Relaxed point defects in SiCu5AsS7 (P21)

Each is one defect in a periodic cell, named by the atoms that it adds and removes. Nearby atoms may have rearranged, and its site needn't be the most stable one. Unless it was free, the lattice is the bulk crystal's, which may come from another functional.

One As vacancy (As7Cu40S56Si8, charge -1, atomic moments summing to 1.6 μB), relaxed in r2SCAN:
111
Lattice="12.7215 0 -0.0236 3.1512 0 12.8744 6.3607 -12.1806 -0.0118" pbc="T T T"
S 10.17 -9.865 0.843
S 16.535 -9.858 0.838
S 5.849 -7.007 0.82
S 12.21 -7.01 0.81
S 10.182 -3.76 0.849
S 5.845 -0.907 0.832
S 12.223 -0.909 0.829
Cu 16.446 -12.138 0.937
Si 5.834 -9.281 0.943
Si 12.182 -9.289 0.922
S 3.808 -3.76 0.88
Si 5.822 -3.162 0.934
Si 12.201 -3.174 0.923
Cu 9.978 -12.157 1.002
Cu 3.716 -6.034 0.981
Cu 10.078 -6.034 0.967
S 6.887 -9.854 2.654
S 13.21 -9.851 2.657
Cu 15.391 -9.089 2.702
Cu 6.841 -6.025 2.692
Cu 13.197 -6.03 2.683
S 6.856 -3.737 2.672
S 13.247 -3.742 2.65
Cu 9.048 -2.971 2.713
Cu 13.35 0.001 2.678
Cu 13.177 -12.174 2.804
Cu 9.135 -9.089 2.801
S 8.982 -6.841 2.767
S 15.341 -6.842 2.76
Cu 2.708 -2.864 2.76
S 8.982 -0.73 2.761
S 2.723 -0.684 2.88
Cu 18.477 -9.117 4.544
S 12.136 -6.85 4.52
S 5.772 -6.849 4.527
S 5.64 -0.685 4.533
S 12.179 -0.715 4.508
As 16.406 -12.176 4.591
S 9.963 -10.071 4.578
S 16.361 -9.941 4.558
Cu 11.938 -9.107 4.571
As 10.03 -6.076 4.607
As 16.388 -6.069 4.597
S 3.633 -3.83 4.579
S 10.001 -3.832 4.576
Cu 12.101 -2.968 4.561
Cu 5.698 -2.875 4.592
Cu 13.144 -12.175 6.285
Cu 19.649 -12.171 6.39
S 6.923 -9.883 6.404
S 13.217 -9.894 6.386
Cu 9.097 -9.124 6.361
Cu 15.35 -9.116 6.413
S 8.981 -6.85 6.443
S 15.34 -6.848 6.434
Cu 6.834 -6.041 6.391
Cu 13.196 -6.038 6.385
S 6.868 -3.782 6.381
S 13.269 -3.785 6.385
Cu 8.999 -2.995 6.445
Cu 15.395 -2.922 6.414
S 2.639 -0.732 6.449
S 8.938 -0.734 6.439
Cu 16.464 -12.147 8.246
As 12.192 -9.121 8.225
As 18.561 -9.128 8.19
Cu 16.504 -6.058 8.25
As 5.832 -3.017 8.236
As 12.208 -3.018 8.212
S 12.217 -0.775 8.244
Cu 3.719 -0.001 8.225
S 10.106 -9.902 8.311
S 16.442 -9.884 8.286
S 5.894 -6.886 8.271
S 12.257 -6.874 8.263
Cu 10.144 -6.054 8.255
S 10.104 -3.792 8.295
S 16.462 -3.798 8.282
S 5.877 -0.781 8.26
S 19.596 -9.874 10.05
Cu 13.167 -12.129 10.114
Cu 19.544 -12.13 10.089
S 13.239 -9.875 10.075
Cu 9.019 -9.093 10.13
Cu 15.378 -9.094 10.134
Cu 6.823 -6.045 10.142
Cu 13.191 -6.036 10.13
S 6.883 -3.794 10.077
S 13.238 -3.784 10.064
Cu 9.019 -3.005 10.14
Cu 15.379 -3.003 10.124
S 9.023 -6.795 10.185
S 15.386 -6.797 10.179
S 9.008 -0.711 10.191
S 15.38 -0.707 10.175
Cu 12.147 -9.09 11.901
Cu 18.508 -9.09 11.876
Si 10.052 -6.225 11.926
Si 16.413 -6.225 11.919
Cu 5.806 -3 11.906
Cu 12.149 -2.994 11.888
Si 3.689 -0.137 11.939
Si 10.043 -0.146 11.935
S 10.019 -10.057 12.024
S 16.388 -10.061 12.012
S 12.07 -6.81 12
S 18.43 -6.814 11.991
S 10.025 -3.959 12.029
S 16.389 -3.959 12.009
S 5.709 -0.726 11.999
S 12.069 -0.719 11.983

One As vacancy (As7Cu40S56Si8, charge -4, atomic moments summing to 0.8 μB), relaxed in r2SCAN:
111
Lattice="12.7215 0 -0.0236 3.1512 0 12.8744 6.3607 -12.1806 -0.0118" pbc="T T T"
S 16.521 -9.855 0.832
S 5.845 -7.02 0.812
S 12.206 -7.016 0.811
S 5.836 -0.922 0.818
S 12.225 -0.919 0.839
Cu 16.462 -12.133 0.935
S 10.15 -9.867 0.88
Si 5.829 -9.302 0.938
S 3.811 -3.797 0.857
S 10.174 -3.752 0.852
Si 5.815 -3.176 0.937
Si 12.194 -3.17 0.929
Cu 9.99 -12.167 1.008
Si 12.161 -9.307 0.951
Cu 3.715 -6.068 0.987
Cu 10.095 -6.023 0.954
S 6.912 -9.849 2.622
S 13.24 -3.761 2.641
Cu 19.733 -12.179 2.694
S 13.174 -9.852 2.691
Cu 15.373 -9.131 2.733
Cu 6.814 -6.039 2.701
Cu 13.198 -6.043 2.677
S 6.848 -3.755 2.662
Cu 9.033 -2.953 2.722
Cu 2.708 -2.898 2.723
S 8.977 -0.715 2.742
Cu 13.165 -12.173 2.755
S 15.336 -6.879 2.761
S 8.977 -6.797 2.75
Cu 9.183 -9.003 2.865
S 2.734 -0.723 2.876
S 5.765 -6.889 4.526
S 12.154 -6.826 4.531
S 5.674 -0.704 4.504
S 12.233 -0.7 4.532
S 9.927 -10.18 4.555
S 16.381 -9.962 4.585
Cu 18.521 -9.167 4.553
Cu 11.807 -9.045 4.586
As 10.036 -6.041 4.605
As 16.388 -6.038 4.6
S 3.607 -3.773 4.593
S 10.014 -3.796 4.574
Cu 12.122 -2.95 4.563
Cu 5.69 -2.887 4.638
As 10.066 -0.03 4.61
Cu 13.104 -12.154 6.295
S 7.111 -9.884 6.312
Cu 9.197 -9.015 6.252
Cu 19.742 -12.13 6.4
S 13.168 -9.875 6.372
Cu 15.32 -9.147 6.435
S 15.339 -6.877 6.432
Cu 6.806 -6.062 6.387
Cu 13.207 -6.026 6.403
S 6.871 -3.808 6.385
S 13.275 -3.779 6.403
Cu 8.988 -2.976 6.437
S 2.722 -0.729 6.397
S 8.922 -0.719 6.444
S 8.984 -6.785 6.461
Cu 15.413 -2.923 6.465
As 18.535 -9.161 8.099
Cu 10.106 -12.167 8.181
Cu 16.461 -12.139 8.244
As 12.186 -9.127 8.235
Cu 16.51 -6.084 8.241
As 5.825 -3.006 8.228
As 12.21 -2.986 8.212
S 12.224 -0.743 8.213
S 10.103 -9.898 8.264
S 16.355 -9.888 8.338
S 5.899 -6.89 8.286
S 12.261 -6.861 8.27
Cu 10.156 -6.035 8.28
S 10.101 -3.775 8.293
S 16.46 -3.834 8.305
S 5.885 -0.765 8.272
S 19.575 -9.859 10.021
Cu 13.17 -12.128 10.132
Cu 19.551 -12.108 10.062
S 13.23 -9.882 10.115
Cu 9.009 -9.113 10.083
Cu 13.19 -6.031 10.136
S 6.876 -3.785 10.083
S 13.242 -3.781 10.078
Cu 9.017 -3.007 10.139
Cu 15.379 -2.994 10.118
Cu 15.357 -9.089 10.191
S 9.024 -6.806 10.189
S 15.379 -6.797 10.188
Cu 6.829 -6.035 10.152
S 9.01 -0.717 10.2
S 15.38 -0.705 10.173
Cu 12.138 -9.1 11.929
Cu 18.488 -9.101 11.851
Si 10.047 -6.229 11.927
Si 16.406 -6.227 11.926
Cu 5.783 -3.001 11.913
Cu 12.137 -2.987 11.887
Si 3.68 -0.154 11.934
Si 10.044 -0.162 11.938
S 10.002 -10.063 12.005
S 16.377 -10.072 12.044
S 12.062 -6.816 12.003
S 18.419 -6.823 11.986
S 10.022 -3.963 12.025
S 16.381 -3.962 12.015
S 5.696 -0.727 11.997
S 12.074 -0.714 11.973

One As vacancy (As7Cu40S56Si8, charge -2, atomic moments summing to 2.4 μB), relaxed in r2SCAN:
111
Lattice="12.7215 0 -0.0236 3.1512 0 12.8744 6.3607 -12.1806 -0.0118" pbc="T T T"
S 10.165 -9.862 0.847
S 16.517 -9.851 0.83
S 5.845 -7.009 0.816
S 12.207 -7.009 0.812
S 10.178 -3.766 0.844
S 5.839 -0.909 0.833
S 12.206 -0.919 0.812
Cu 16.444 -12.126 0.94
Si 5.819 -9.286 0.938
Si 12.177 -9.291 0.929
S 3.808 -3.768 0.875
Si 5.819 -3.161 0.935
Si 12.196 -3.178 0.923
Cu 9.976 -12.146 1.011
Cu 3.714 -6.041 0.985
Cu 10.074 -6.039 0.972
S 6.869 -9.848 2.646
S 13.24 -3.749 2.647
Cu 19.657 -12.172 2.663
S 13.202 -9.84 2.665
Cu 15.388 -9.091 2.714
Cu 6.835 -6.034 2.693
Cu 13.188 -6.037 2.695
S 6.862 -3.749 2.662
Cu 9.055 -2.971 2.709
Cu 2.719 -2.871 2.746
Cu 13.184 -12.149 2.781
Cu 9.125 -9.094 2.792
S 8.978 -6.849 2.771
S 15.336 -6.844 2.766
S 8.984 -0.731 2.756
S 2.662 -0.691 2.854
S 5.767 -6.851 4.532
S 12.129 -6.853 4.533
S 5.691 -0.695 4.528
S 12.168 -0.711 4.515
S 9.952 -10.081 4.571
S 16.368 -9.948 4.562
Cu 11.929 -9.107 4.599
Cu 18.488 -9.12 4.559
As 10.027 -6.073 4.607
As 16.386 -6.05 4.599
S 3.633 -3.81 4.585
S 9.999 -3.828 4.576
Cu 12.102 -2.968 4.56
Cu 5.723 -2.887 4.564
As 10.039 -0.007 4.61
Cu 13.145 -12.172 6.297
Cu 9.123 -9.097 6.35
Cu 19.663 -12.155 6.378
S 6.952 -9.872 6.408
S 13.228 -9.892 6.396
Cu 15.359 -9.115 6.414
S 15.343 -6.85 6.435
S 8.98 -6.841 6.448
Cu 6.831 -6.042 6.396
Cu 13.2 -6.036 6.392
S 6.87 -3.784 6.386
S 13.274 -3.783 6.388
Cu 9.002 -2.989 6.442
Cu 15.403 -2.894 6.416
S 2.659 -0.702 6.429
S 8.952 -0.73 6.454
As 12.199 -9.125 8.227
As 18.556 -9.135 8.183
Cu 16.504 -6.06 8.25
As 5.838 -3.018 8.234
As 12.214 -3.013 8.211
S 12.239 -0.777 8.238
Cu 3.736 -0.001 8.222
Cu 16.485 -12.149 8.26
S 10.114 -9.902 8.302
S 16.437 -9.889 8.295
S 5.894 -6.89 8.273
S 12.258 -6.873 8.268
Cu 10.146 -6.051 8.259
S 10.109 -3.79 8.297
S 16.464 -3.799 8.279
S 5.894 -0.791 8.266
S 19.598 -9.875 10.043
Cu 13.172 -12.132 10.122
Cu 19.549 -12.129 10.091
S 13.241 -9.877 10.082
Cu 9.025 -9.1 10.121
Cu 15.376 -9.095 10.139
Cu 6.822 -6.048 10.144
Cu 13.189 -6.035 10.134
S 6.883 -3.797 10.082
S 13.241 -3.785 10.067
Cu 9.02 -3.007 10.138
Cu 15.382 -3.003 10.119
S 9.021 -6.8 10.185
S 15.383 -6.799 10.18
S 9.011 -0.714 10.192
S 15.385 -0.708 10.167
Cu 12.142 -9.091 11.902
Cu 18.494 -9.095 11.859
Si 10.048 -6.226 11.925
Si 16.409 -6.227 11.921
Cu 5.798 -2.999 11.905
Cu 12.145 -2.991 11.885
Si 10.04 -0.154 11.937
Si 3.688 -0.146 11.934
S 10.014 -10.061 12.023
S 16.379 -10.068 12.017
S 12.065 -6.812 12.001
S 18.426 -6.818 11.991
S 10.023 -3.961 12.028
S 16.386 -3.964 12.009
S 5.706 -0.725 12
S 12.068 -0.718 11.984

One interstitial S atom (As8Cu40S57Si8, charge -2), loosely relaxed in r2SCAN:
113
Lattice="12.7215 0 -0.0236 3.1512 0 12.8744 6.3607 -12.1806 -0.0118" pbc="T T T"
S 10.158 -9.874 0.818
S 16.531 -9.842 0.794
S 5.862 -7.014 0.798
S 12.209 -7.04 0.789
S 3.649 -3.808 0.764
Si 5.646 -3.212 0.77
S 5.778 -0.953 0.779
S 12.179 -0.942 0.805
Cu 10.047 -12.135 0.929
Cu 16.465 -12.102 0.868
Si 5.823 -9.265 0.898
Si 12.174 -9.3 0.896
Cu 3.717 -6.08 0.919
S 10.108 -3.808 0.861
Si 12.123 -3.217 0.933
Cu 10.068 -6.086 0.964
Cu 8.679 -2.834 2.358
S 6.594 -3.82 2.492
Cu 19.608 -12.102 2.567
S 13.24 -9.918 2.585
S 6.87 -9.829 2.618
S 13.186 -3.849 2.638
S 8.924 -0.669 2.642
Cu 15.45 -9.158 2.736
Cu 9.071 -9.103 2.706
S 15.408 -6.907 2.722
Cu 6.939 -6.094 2.712
Cu 13.236 -6.147 2.677
Cu 2.651 -3.052 2.699
S 2.628 -0.807 2.736
Cu 6.749 -0.008 2.67
S 9.091 -6.88 2.816
S 8.775 -3.847 4.341
S 16.351 -10.133 4.548
Cu 12.119 -9.334 4.539
Cu 18.393 -9.153 4.534
S 12.328 -7.128 4.503
S 5.825 -6.889 4.524
Cu 5.634 -3.01 4.522
S 5.732 -0.776 4.537
S 12.34 -0.604 4.505
S 9.975 -9.984 4.557
As 16.433 -6.151 4.576
As 10.365 -5.992 4.57
S 3.584 -3.902 4.576
Cu 12.454 -2.887 4.57
As 3.622 -0.032 4.606
As 10.025 -0.304 4.662
S 10.28 -2.799 5.098
S 7.14 -3.749 6.096
S 9.131 -6.871 6.339
Cu 6.992 -6.012 6.33
Cu 12.992 -12.15 6.446
Cu 19.62 -12.101 6.432
S 6.908 -9.855 6.405
S 13.245 -9.916 6.434
Cu 15.414 -9.178 6.367
Cu 9.055 -9.114 6.428
S 15.42 -6.911 6.427
Cu 13.255 -6.151 6.354
S 13.302 -3.89 6.428
Cu 15.409 -3.066 6.456
S 2.635 -0.805 6.472
S 8.817 -0.444 6.66
Cu 8.974 -2.613 7.073
As 12.193 -9.126 8.222
As 18.596 -9.059 8.195
S 5.963 -6.807 8.198
Cu 10.121 -6.124 8.236
Cu 16.546 -6.049 8.245
As 5.863 -3.113 8.159
Cu 10.098 -12.161 8.293
S 10.096 -9.912 8.307
S 16.509 -9.845 8.294
S 12.268 -6.895 8.256
S 16.439 -3.798 8.343
As 12.204 -3.062 8.252
S 5.808 -0.856 8.345
S 12.25 -0.804 8.255
Cu 16.542 -12.11 8.367
S 10.115 -3.88 8.458
S 19.611 -9.867 10.044
Cu 13.159 -12.13 10.133
Cu 19.492 -12.107 10.116
S 13.24 -9.887 10.063
Cu 9.025 -9.103 10.136
Cu 15.375 -9.093 10.106
S 15.384 -6.808 10.143
Cu 6.811 -6.014 10.114
Cu 13.193 -6.047 10.121
S 6.802 -3.771 10.128
S 13.245 -3.795 10.093
S 8.998 -6.823 10.166
Cu 8.916 -2.991 10.151
Cu 15.369 -2.984 10.152
S 8.981 -0.71 10.201
S 15.315 -0.705 10.186
Cu 18.479 -9.097 11.841
Cu 12.129 -9.082 11.863
S 18.412 -6.83 11.942
Si 16.394 -6.256 11.893
Si 10.038 -6.245 11.889
Cu 5.617 -2.969 11.867
Cu 12.104 -3.01 11.897
Si 3.649 -0.14 11.93
Si 10.017 -0.141 11.924
S 10.022 -10.061 12.005
S 16.37 -10.066 11.987
S 12.059 -6.812 11.973
S 9.98 -3.982 11.968
S 16.298 -3.993 12.023
S 5.661 -0.719 12
S 12.03 -0.736 11.977

One interstitial Cu atom (As8Cu41S56Si8, charge +1), loosely relaxed in r2SCAN:
113
Lattice="12.7215 0 -0.0236 3.1512 0 12.8744 6.3607 -12.1806 -0.0118" pbc="T T T"
S 10.172 -9.845 0.835
S 16.528 -9.845 0.825
S 5.844 -6.996 0.815
S 12.208 -6.996 0.806
S 3.803 -3.753 0.846
S 10.171 -3.755 0.83
S 5.845 -0.905 0.826
S 12.204 -0.908 0.801
Cu 16.451 -12.109 0.875
Si 5.824 -9.256 0.922
Si 12.184 -9.255 0.91
Si 5.813 -3.164 0.904
Si 12.189 -3.17 0.91
Cu 10.074 -12.114 0.958
Cu 3.714 -6.023 0.968
Cu 10.077 -6.026 0.956
Cu 19.555 -12.104 2.641
S 13.229 -9.82 2.646
S 6.86 -3.756 2.637
S 13.222 -3.741 2.648
Cu 13.198 -12.105 2.668
S 6.862 -9.821 2.659
Cu 9.057 -9.063 2.69
Cu 15.418 -9.046 2.684
Cu 6.838 -6.042 2.681
Cu 13.192 -6.03 2.681
Cu 2.694 -2.97 2.71
Cu 9.075 -2.989 2.695
S 8.985 -6.82 2.762
S 15.345 -6.805 2.756
S 2.61 -0.73 2.77
S 9.013 -0.703 2.773
Cu 18.47 -9.049 4.547
S 5.777 -6.799 4.535
S 12.131 -6.837 4.519
Cu 12.093 -2.977 4.55
S 5.741 -0.729 4.519
S 12.182 -0.724 4.516
As 9.955 -12.136 4.611
As 16.489 -12.07 4.603
S 9.958 -9.907 4.574
S 16.362 -9.855 4.56
Cu 12.078 -9.097 4.553
As 10.027 -6.095 4.608
As 16.386 -6.062 4.597
S 3.605 -3.825 4.588
S 9.997 -3.846 4.582
Cu 5.72 -3.018 4.557
Cu 7.919 -1.788 4.636
Cu 13.203 -12.137 6.377
Cu 19.555 -12.115 6.397
S 6.883 -9.861 6.405
S 13.246 -9.868 6.384
Cu 15.376 -9.07 6.439
S 15.343 -6.808 6.436
Cu 6.848 -6.044 6.404
Cu 13.189 -6.039 6.384
S 6.894 -3.781 6.415
S 13.238 -3.779 6.387
Cu 15.376 -2.993 6.445
Cu 9.022 -9.089 6.464
S 8.99 -6.826 6.453
Cu 9.082 -3.029 6.505
S 2.612 -0.732 6.473
S 9.033 -0.71 6.464
As 12.207 -9.11 8.23
As 18.564 -9.099 8.22
As 12.217 -3.021 8.235
Cu 10.147 -12.136 8.273
S 10.111 -9.877 8.311
S 16.461 -9.865 8.3
S 5.893 -6.866 8.277
S 12.261 -6.878 8.262
Cu 10.146 -6.061 8.28
Cu 16.501 -6.045 8.265
S 16.462 -3.785 8.3
As 5.831 -3.012 8.26
S 5.898 -0.779 8.269
S 12.254 -0.782 8.271
Cu 16.532 -12.111 8.367
S 10.123 -3.799 8.352
Cu 13.162 -12.113 10.135
Cu 19.551 -12.119 10.123
S 13.244 -9.87 10.069
S 19.603 -9.872 10.055
Cu 9.015 -9.084 10.143
Cu 15.374 -9.078 10.14
Cu 6.824 -6.035 10.148
Cu 13.189 -6.039 10.132
S 6.882 -3.787 10.082
S 13.249 -3.791 10.068
Cu 15.375 -2.991 10.136
S 9.015 -6.794 10.183
S 15.381 -6.788 10.175
Cu 9.008 -2.988 10.162
S 8.99 -0.702 10.206
S 15.379 -0.7 10.172
Cu 12.144 -9.069 11.878
Cu 18.506 -9.069 11.864
Si 10.05 -6.218 11.916
Si 16.413 -6.213 11.91
Cu 5.781 -2.981 11.888
Cu 12.142 -2.989 11.87
Si 3.689 -0.117 11.929
Si 10.041 -0.116 11.927
S 10.025 -10.038 12.021
S 16.39 -10.039 12.012
S 12.067 -6.8 11.998
S 18.428 -6.8 11.989
S 10.027 -3.953 12.023
S 16.386 -3.95 12.012
S 5.702 -0.712 12.015
S 12.053 -0.722 11.984

One interstitial Si atom (As8Cu40S56Si9, charge +2), loosely relaxed in r2SCAN:
113
Lattice="12.7215 0 -0.0236 3.1512 0 12.8744 6.3607 -12.1806 -0.0118" pbc="T T T"
Cu 10.156 -12.073 0.788
S 16.517 -9.863 0.806
S 10.156 -9.822 0.812
S 5.834 -7.001 0.825
S 12.189 -7.001 0.793
S 5.874 -0.908 0.815
S 12.214 -0.906 0.832
Si 5.803 -9.263 0.922
Si 12.177 -9.254 0.892
S 10.158 -3.766 0.861
S 3.778 -3.725 0.929
Si 5.813 -3.166 0.942
Si 12.164 -3.163 0.86
Cu 16.435 -12.133 0.971
Cu 3.705 -6.001 0.964
Cu 10.061 -6.035 0.964
Cu 13.226 -12.088 2.634
Cu 19.641 -12.108 2.627
S 13.209 -9.815 2.634
Cu 15.403 -9.073 2.633
S 13.224 -3.835 2.559
S 6.833 -9.841 2.665
Cu 9.022 -9.063 2.672
S 15.364 -6.832 2.743
Cu 13.217 -6.11 2.661
Cu 6.823 -6.041 2.7
S 6.877 -3.753 2.656
Cu 9.05 -2.945 2.71
S 2.763 -0.634 2.661
S 8.967 -6.824 2.768
S 8.985 -0.713 2.802
Cu 2.66 -2.898 2.872
As 10.156 -12.091 4.524
S 9.991 -9.887 4.535
Cu 12.09 -9.065 4.549
Cu 18.361 -9.133 4.547
S 5.797 -6.872 4.542
S 12.118 -6.819 4.504
Cu 12.013 -3.261 4.478
S 12.423 -0.927 4.523
S 5.86 -0.724 4.5
As 16.38 -12.122 4.648
S 16.227 -9.885 4.556
As 16.416 -6.16 4.6
As 9.992 -6.092 4.615
S 3.768 -3.891 4.612
S 9.891 -3.846 4.6
Cu 5.83 -2.971 4.573
Si 14.178 -2.181 4.867
Cu 13.233 -6.123 6.343
Cu 13.129 -12.105 6.408
S 6.855 -9.898 6.377
S 13.228 -9.858 6.386
Cu 9 -9.119 6.421
Cu 6.836 -6.064 6.409
S 6.88 -3.805 6.443
S 13.314 -3.816 6.363
Cu 19.542 -12.141 6.477
Cu 15.372 -9.088 6.47
S 8.976 -6.85 6.455
S 15.373 -6.829 6.466
Cu 8.998 -2.969 6.497
S 2.685 -0.787 6.478
S 8.911 -0.712 6.466
Cu 15.564 -3.121 6.558
Cu 16.463 -12.122 8.236
As 12.187 -9.104 8.218
As 18.554 -9.131 8.22
S 10.072 -9.865 8.299
S 16.449 -9.869 8.31
S 5.909 -6.905 8.283
S 12.246 -6.86 8.252
Cu 10.128 -6.053 8.281
Cu 16.519 -6.096 8.306
S 10.064 -3.796 8.338
As 5.868 -3.026 8.288
As 12.129 -2.981 8.33
S 5.873 -0.786 8.288
S 12.205 -0.75 8.332
Cu 10.166 -12.101 8.393
S 16.51 -3.845 8.419
Cu 13.183 -12.105 10.122
S 13.226 -9.857 10.058
S 19.598 -9.861 10.063
Cu 15.361 -9.075 10.141
Cu 13.153 -6.023 10.132
S 6.897 -3.798 10.117
S 13.212 -3.779 10.109
Cu 19.53 -12.091 10.164
Cu 9.011 -9.082 10.153
S 9.011 -6.794 10.192
S 15.35 -6.79 10.178
Cu 6.824 -6.046 10.153
Cu 9.002 -2.97 10.172
Cu 15.329 -2.971 10.16
S 9.006 -0.689 10.189
S 15.344 -0.695 10.202
Cu 12.121 -9.061 11.864
Cu 18.489 -9.064 11.87
Si 10.038 -6.22 11.93
Si 16.4 -6.219 11.904
Cu 5.786 -3.009 11.929
Cu 12.124 -2.987 11.936
Si 3.681 -0.113 11.95
Si 10.059 -0.119 11.915
S 10.019 -10.043 12.027
S 16.379 -10.041 12
S 12.056 -6.796 12.005
S 18.418 -6.797 11.99
S 10 -3.951 12.042
S 16.373 -3.951 11.989
S 5.691 -0.733 11.981
S 12.07 -0.717 12.017

One interstitial As atom (As9Cu40S56Si8, charge +3), loosely relaxed in r2SCAN:
113
Lattice="12.7215 0 -0.0236 3.1512 0 12.8744 6.3607 -12.1806 -0.0118" pbc="T T T"
Cu 16.509 -12.072 0.756
S 10.179 -9.86 0.817
S 16.535 -9.823 0.809
S 5.842 -7.008 0.797
S 12.217 -7.01 0.813
S 5.856 -0.911 0.843
S 12.24 -0.913 0.789
Si 5.839 -9.26 0.9
Si 12.192 -9.268 0.909
Cu 10.089 -6.028 0.948
S 3.804 -3.765 0.859
S 10.173 -3.757 0.855
Si 5.806 -3.163 0.863
Si 12.2 -3.174 0.901
Cu 10.077 -12.13 0.955
Cu 3.717 -6.032 0.975
Cu 19.563 -12.092 2.614
Cu 9.056 -9.077 2.645
S 6.867 -3.825 2.58
S 13.237 -3.749 2.636
S 9.129 -0.636 2.65
Cu 13.267 -12.139 2.708
S 6.863 -9.82 2.651
S 13.227 -9.843 2.654
Cu 15.412 -9.058 2.678
S 9.008 -6.836 2.746
Cu 6.861 -6.106 2.664
Cu 13.196 -6.037 2.686
Cu 2.691 -2.958 2.711
Cu 9.106 -2.948 2.721
S 15.341 -6.818 2.754
S 2.606 -0.726 2.767
S 16.376 -9.864 4.544
Cu 18.479 -9.057 4.544
S 12.161 -6.869 4.522
S 5.778 -6.812 4.515
Cu 12.174 -2.976 4.547
S 5.706 -0.766 4.514
S 12.231 -0.726 4.504
As 9.871 -12.093 4.621
As 16.551 -12.061 4.565
S 9.914 -9.879 4.561
Cu 12.054 -9.136 4.566
As 10.055 -6.156 4.604
As 16.377 -6.097 4.596
S 10.108 -3.89 4.582
S 3.576 -3.849 4.59
Cu 5.7 -3.172 4.565
As 7.81 -2.041 4.701
Cu 6.926 -0.023 6.334
Cu 19.532 -12.105 6.41
S 6.89 -9.859 6.403
S 13.257 -9.91 6.369
Cu 15.39 -9.106 6.431
S 15.349 -6.837 6.438
Cu 6.859 -6.146 6.386
Cu 13.206 -6.061 6.384
S 13.252 -3.799 6.405
Cu 9.041 -9.081 6.474
S 9.017 -6.822 6.474
S 6.895 -3.874 6.485
Cu 9.123 -3.024 6.514
Cu 15.372 -2.986 6.452
S 2.587 -0.729 6.485
S 9.149 -0.677 6.575
As 12.215 -9.137 8.226
As 18.577 -9.108 8.224
As 12.225 -3.031 8.244
S 5.902 -0.776 8.249
Cu 10.152 -12.141 8.259
S 10.112 -9.882 8.31
S 16.467 -9.855 8.312
S 5.891 -6.878 8.288
S 12.278 -6.908 8.258
Cu 10.17 -6.08 8.307
Cu 16.494 -6.063 8.269
S 16.447 -3.803 8.306
As 5.796 -3.006 8.329
S 12.284 -0.79 8.286
S 10.126 -3.823 8.36
Cu 16.587 -12.089 8.456
Cu 13.162 -12.117 10.114
Cu 19.569 -12.116 10.134
S 13.255 -9.881 10.061
S 19.613 -9.87 10.053
Cu 9.021 -9.087 10.141
Cu 13.189 -6.053 10.129
S 6.883 -3.794 10.109
S 13.253 -3.807 10.067
Cu 15.37 -2.99 10.142
Cu 15.376 -9.077 10.152
S 9.013 -6.801 10.182
S 15.38 -6.793 10.179
Cu 6.826 -6.039 10.154
Cu 9.007 -2.991 10.159
S 8.99 -0.711 10.223
S 15.393 -0.701 10.164
Cu 12.161 -9.07 11.869
Cu 18.516 -9.059 11.853
Si 10.059 -6.231 11.91
Si 16.419 -6.229 11.912
Cu 5.774 -2.994 11.915
Cu 12.157 -3.021 11.882
Si 3.719 -0.117 11.914
Si 10.046 -0.11 11.941
S 10.045 -10.04 12.006
S 16.407 -10.042 12.012
S 12.077 -6.803 11.997
S 18.438 -6.798 11.994
S 10.033 -3.962 12.005
S 16.382 -3.961 12.009
S 12.055 -0.752 11.971
S 5.729 -0.722 12.004
